Relaxed structures: P42/mnm TiO2(100) on Fd-3m C(110)

2 cells of TiO2(100) on 3 of C(110), with [010] along [1-1-2]; the film is strained by +4.2% and −5.0% in the plane and +1.0% along its normal. The learned potential PET-MAD placed the film on the substrate, for up to three pairs of terminations. DFT then relaxed up to 6 Å on each side of the interface, with the rest of the substrate held and the rest of the film rigid, and the same atoms of each slab alone.

The interface (66 C, 6 H, 32 O and 16 Ti atoms), relaxed in r2SCAN+rVV10:
120
Lattice="2.5165 3.5588 0 -5.0329 3.5588 0 0 0 46.08" pbc="T T F"
H -0.001 1.197 6.758
H -3.775 3.25 6.758
H -1.259 3.25 6.758
H 1.258 3.25 6.758
H -2.518 4.755 6.758
H -0.001 4.755 6.758
C -2.517 1.797 7.669
C 0 1.797 7.669
C -1.258 2.65 7.669
C 1.258 2.65 7.669
C -2.517 5.356 7.669
C -1.258 6.209 7.669
C 0 0.886 8.898
C -3.775 3.561 8.898
C -1.259 3.561 8.898
C 1.258 3.561 8.898
C -2.517 4.444 8.898
C 0 4.444 8.898
C 0 1.778 10.154
C -1.259 2.669 10.153
C 1.258 2.669 10.153
C -2.516 5.337 10.154
C 0 5.337 10.154
C -1.259 6.228 10.153
C 0 0.89 11.408
C -3.775 3.559 11.408
C -1.258 3.559 11.408
C 1.258 3.559 11.408
C -2.517 4.449 11.408
C 0 4.449 11.408
C -2.516 1.779 12.666
C 0 1.779 12.666
C -3.775 2.669 12.666
C -1.258 2.669 12.666
C 1.258 2.669 12.666
C -2.517 5.338 12.666
C 0 0.89 13.925
C -3.775 3.559 13.925
C -1.258 3.559 13.925
C 1.258 3.559 13.925
C -2.517 4.449 13.925
C 0 4.449 13.925
C -2.516 1.779 15.183
C 0 1.779 15.183
C -3.775 2.669 15.183
C -1.258 2.669 15.183
C 1.258 2.669 15.183
C -2.517 5.338 15.183
C 0 0.89 16.441
C -3.775 3.559 16.441
C -1.258 3.559 16.441
C 1.258 3.559 16.441
C -2.517 4.449 16.441
C 0 4.449 16.441
C 0.001 1.781 17.705
C -1.257 2.668 17.696
C 1.258 2.664 17.701
C -2.522 5.341 17.698
C 0.002 5.334 17.699
C -1.261 6.223 17.688
C -3.774 3.564 18.937
C 0.001 0.881 18.981
C -1.259 3.56 18.961
C 1.26 3.608 18.988
C -2.515 4.412 18.972
C -0.007 4.434 18.954
C 1.267 2.563 20.058
C -2.548 5.424 20.088
C -1.262 6.204 20.149
C -2.506 1.778 20.167
C 0.01 1.837 20.198
C -1.265 2.656 20.162
O -3.668 3.347 21.34
O 0.058 4.751 21.43
Ti -1.7 3.173 22.19
Ti 0.805 1.319 22.255
O -0.045 2.829 23.032
O -2.473 4.747 23.026
O -0.043 0.263 23.606
O -2.5 2.1 23.74
Ti 0.778 3.987 24.527
Ti -1.692 5.756 24.506
O 1.453 2.374 25.366
O -1.053 4.13 25.357
O -1.052 1.465 25.967
O -3.574 3.269 25.977
Ti 0.733 1.332 26.821
Ti -1.783 3.112 26.821
O -0.02 2.941 27.699
O -2.536 4.72 27.699
O -0.02 0.272 28.26
O -2.537 2.051 28.26
Ti 0.734 4.001 29.138
Ti -1.783 5.78 29.138
O 1.487 2.392 30.016
O -1.03 4.171 30.016
O -1.03 1.503 30.576
O -3.546 3.282 30.576
Ti 0.733 1.332 31.455
Ti -1.783 3.112 31.455
O -0.02 2.941 32.333
O -2.536 4.72 32.333
O -0.02 0.272 32.894
O -2.537 2.051 32.894
Ti 0.734 4.001 33.772
Ti -1.783 5.78 33.772
O 1.514 2.439 34.654
O -1.002 4.219 34.654
O -1.01 1.542 35.236
O -3.526 3.321 35.236
Ti 0.695 1.304 36.093
Ti -1.822 3.083 36.093
O 0.047 3.03 36.953
O -2.47 4.81 36.953
O 0.105 0.437 37.595
O -2.412 2.217 37.595
Ti 0.674 3.92 38.386
Ti -1.843 5.7 38.386
O 1.627 2.598 39.291
O -0.889 4.378 39.291

The strained slab of P42/mnm TiO2(100) alone (32 O and 16 Ti atoms), relaxed in r2SCAN+rVV10:
48
Lattice="2.5165 3.5588 0 -5.0329 3.5588 0 0 0 32" pbc="T T F"
O -0.985 1.647 7.011
O -3.501 3.427 7.011
Ti 0.58 1.19 7.913
Ti -1.937 2.969 7.912
O 0.003 3.044 8.709
O -2.514 4.823 8.708
O -0.048 0.305 9.356
O -2.564 2.084 9.356
Ti 0.614 3.913 10.203
Ti -1.903 5.692 10.203
O 1.407 2.364 11.062
O -1.11 4.144 11.062
O -1.107 1.478 11.653
O -3.623 3.257 11.652
Ti 0.64 1.274 12.524
Ti -1.876 3.054 12.524
O -0.113 2.883 13.402
O -2.629 4.662 13.402
O -0.113 0.213 13.963
O -2.63 1.993 13.963
Ti 0.641 3.943 14.841
Ti -1.876 5.722 14.841
O 1.394 2.333 15.719
O -1.123 4.113 15.719
O -1.123 1.445 16.28
O -3.639 3.224 16.28
Ti 0.64 1.274 17.159
Ti -1.876 3.054 17.159
O -0.113 2.883 18.037
O -2.629 4.662 18.037
O -0.113 0.213 18.597
O -2.63 1.993 18.597
Ti 0.641 3.943 19.475
Ti -1.876 5.722 19.475
O 1.421 2.381 20.357
O -1.095 4.16 20.357
O -1.103 1.484 20.939
O -3.619 3.263 20.939
Ti 0.602 1.246 21.796
Ti -1.915 3.025 21.796
O -0.046 2.972 22.656
O -2.563 4.752 22.656
O 0.012 0.379 23.298
O -2.505 2.158 23.298
Ti 0.581 3.862 24.089
Ti -1.936 5.641 24.089
O 1.534 2.54 24.994
O -0.982 4.32 24.994
